Relaxed surfaces of Sc3Se2S2 (C2/m)

Miller indices refer to the conventional cell with roughly a = 12.4 Å, b = 3.7 Å, c = 6.6 Å, beta = 99.5°. A slab's termination, or an adsorbate's site, needn't be the most stable one. Unless it was free, the lattice is the bulk crystal's, which may come from another functional.

A (001) slab (4 S, 6 Sc and 4 Se atoms), relaxed in RPBE:
14
Lattice="3.7671 0 0 -1.8835 6.2651 0 0 0 26.3788" pbc="T T F"
Se 1.884 5.045 7.443
Sc 0 3.508 8.473
S 1.884 1.765 9.128
Sc 0 0.036 9.85
S 0 4.614 10.724
Sc 1.884 2.924 11.58
Se 0 1.14 12.33
Se 1.884 4.004 14.049
Sc 0 2.22 14.799
S 1.884 0.53 15.655
Sc 1.884 5.108 16.529
S 0 3.379 17.25
Sc 1.884 1.636 17.906
Se 0 0.098 18.936

A (001) slab with H added as an adsorbate (1 H, 8 S, 12 Sc and 8 Se atoms), relaxed in RPBE with the first 18 atoms held:
29
Lattice="1.8835 6.2651 0 -7.5342 0 0 0 0 26.3788" pbc="T T F"
Se -5.651 5.045 6.193
Se -1.884 5.045 6.193
Sc -3.767 3.508 7.223
Sc 0 3.508 7.223
S -5.651 1.765 7.878
S -1.884 1.765 7.878
Sc -3.767 0.036 8.6
Sc 0 0.036 8.6
S -3.767 4.614 9.474
S 0 4.614 9.474
Sc -5.651 2.924 10.33
Sc -1.884 2.924 10.33
Se -3.767 1.14 11.08
Se 0 1.14 11.08
Se -5.651 4.004 12.799
Se -1.884 4.004 12.799
Sc -3.767 2.22 13.549
Sc 0 2.22 13.549
S -5.607 0.522 14.513
S -1.925 0.613 14.584
Sc -5.671 5.208 15.292
Sc -1.873 5.027 15.789
S -3.904 3.395 15.873
S 0.138 3.384 15.889
Sc -5.652 1.671 16.742
Sc -1.884 1.911 16.846
H -1.881 3.82 17.381
Se -0.029 0.166 17.712
Se -3.748 0.357 17.959

A (001) slab with H added as an adsorbate (1 H, 8 S, 12 Sc and 8 Se atoms), relaxed in RPBE with the first 18 atoms held:
29
Lattice="1.8835 6.2651 0 -7.5342 0 0 0 0 26.3788" pbc="T T F"
Se -5.651 5.045 6.193
Se -1.884 5.045 6.193
Sc -3.767 3.508 7.223
Sc 0 3.508 7.223
S -5.651 1.765 7.878
S -1.884 1.765 7.878
Sc -3.767 0.036 8.6
Sc 0 0.036 8.6
S -3.767 4.614 9.474
S 0 4.614 9.474
Sc -5.651 2.924 10.33
Sc -1.884 2.924 10.33
Se -3.767 1.14 11.08
Se 0 1.14 11.08
Se -5.651 4.004 12.799
Se -1.884 4.004 12.799
Sc -3.767 2.22 13.549
Sc 0 2.22 13.549
S -1.884 0.555 14.184
S -5.644 0.477 14.458
Sc -5.819 5.107 15.386
Sc -1.722 5.106 15.385
S -0.027 3.184 15.999
S -3.754 3.328 15.979
H -0.009 5.654 16.292
Sc -1.898 1.355 16.64
Sc -5.612 1.572 16.699
Se -7.449 0.071 17.806
Se -3.845 0.067 17.839

A (001) slab with H added as an adsorbate (1 H, 8 S, 12 Sc and 8 Se atoms), relaxed in RPBE with the first 18 atoms held:
29
Lattice="1.8835 6.2651 0 -7.5342 0 0 0 0 26.3788" pbc="T T F"
Se -5.651 5.045 6.193
Se -1.884 5.045 6.193
Sc -3.767 3.508 7.223
Sc 0 3.508 7.223
S -5.651 1.765 7.878
S -1.884 1.765 7.878
Sc -3.767 0.036 8.6
Sc 0 0.036 8.6
S -3.767 4.614 9.474
S 0 4.614 9.474
Sc -5.651 2.924 10.33
Sc -1.884 2.924 10.33
Se -3.767 1.14 11.08
Se 0 1.14 11.08
Se -5.651 4.004 12.799
Se -1.884 4.004 12.799
Sc -3.767 2.22 13.549
Sc 0 2.22 13.549
S -1.881 0.551 14.443
S -5.654 0.59 14.481
Sc -5.623 5.145 15.318
Sc -1.911 5.15 15.305
S -3.739 3.39 15.945
S -0.031 3.39 15.929
Sc -1.876 1.644 16.722
Sc -5.66 1.73 17.025
Se -3.711 0.049 17.695
Se -0.059 0.048 17.695
H -5.648 2.909 18.413

A (001) slab with OH added as an adsorbate (1 H, 1 O, 8 S, 12 Sc and 8 Se atoms), relaxed in RPBE with the first 18 atoms held:
30
Lattice="1.8835 6.2651 0 -7.5342 0 0 0 0 26.3788" pbc="T T F"
Se -5.651 5.045 6.193
Se -1.884 5.045 6.193
Sc -3.767 3.508 7.223
Sc 0 3.508 7.223
S -5.651 1.765 7.878
S -1.884 1.765 7.878
Sc -3.767 0.036 8.6
Sc 0 0.036 8.6
S -3.767 4.614 9.474
S 0 4.614 9.474
Sc -5.651 2.924 10.33
Sc -1.884 2.924 10.33
Se -3.767 1.14 11.08
Se 0 1.14 11.08
Se -5.651 4.004 12.799
Se -1.884 4.004 12.799
Sc -3.767 2.22 13.549
Sc 0 2.22 13.549
S -1.883 0.551 14.433
S -5.65 0.614 14.53
Sc -5.61 5.161 15.301
Sc -1.919 5.17 15.319
S -3.74 3.396 15.95
S -0.029 3.394 15.929
Sc -1.876 1.64 16.708
Sc -5.656 1.826 17.19
Se -3.694 0.048 17.703
Se -0.068 0.041 17.687
O -5.665 2.796 18.775
H -5.689 3.618 19.281

A (001) slab (8 S, 12 Sc and 8 Se atoms), relaxed in RPBE with the first 18 atoms held:
28
Lattice="1.8835 6.2651 0 -7.5342 0 0 0 0 26.3788" pbc="T T F"
Se -5.651 5.045 6.193
Se -1.884 5.045 6.193
Sc -3.767 3.508 7.223
Sc 0 3.508 7.223
S -5.651 1.765 7.878
S -1.884 1.765 7.878
Sc -3.767 0.036 8.6
Sc 0 0.036 8.6
S -3.767 4.614 9.474
S 0 4.614 9.474
Sc -5.651 2.924 10.33
Sc -1.884 2.924 10.33
Se -3.767 1.14 11.08
Se 0 1.14 11.08
Se -5.651 4.004 12.799
Se -1.884 4.004 12.799
Sc -3.767 2.22 13.549
Sc 0 2.22 13.549
S -5.651 0.526 14.4
S -1.884 0.529 14.406
Sc -5.651 5.102 15.279
Sc -1.884 5.102 15.28
S -3.767 3.372 16.002
S 0 3.373 16.003
Sc -5.65 1.624 16.656
Sc -1.884 1.627 16.66
Se -3.768 0.09 17.688
Se 0.002 0.092 17.688
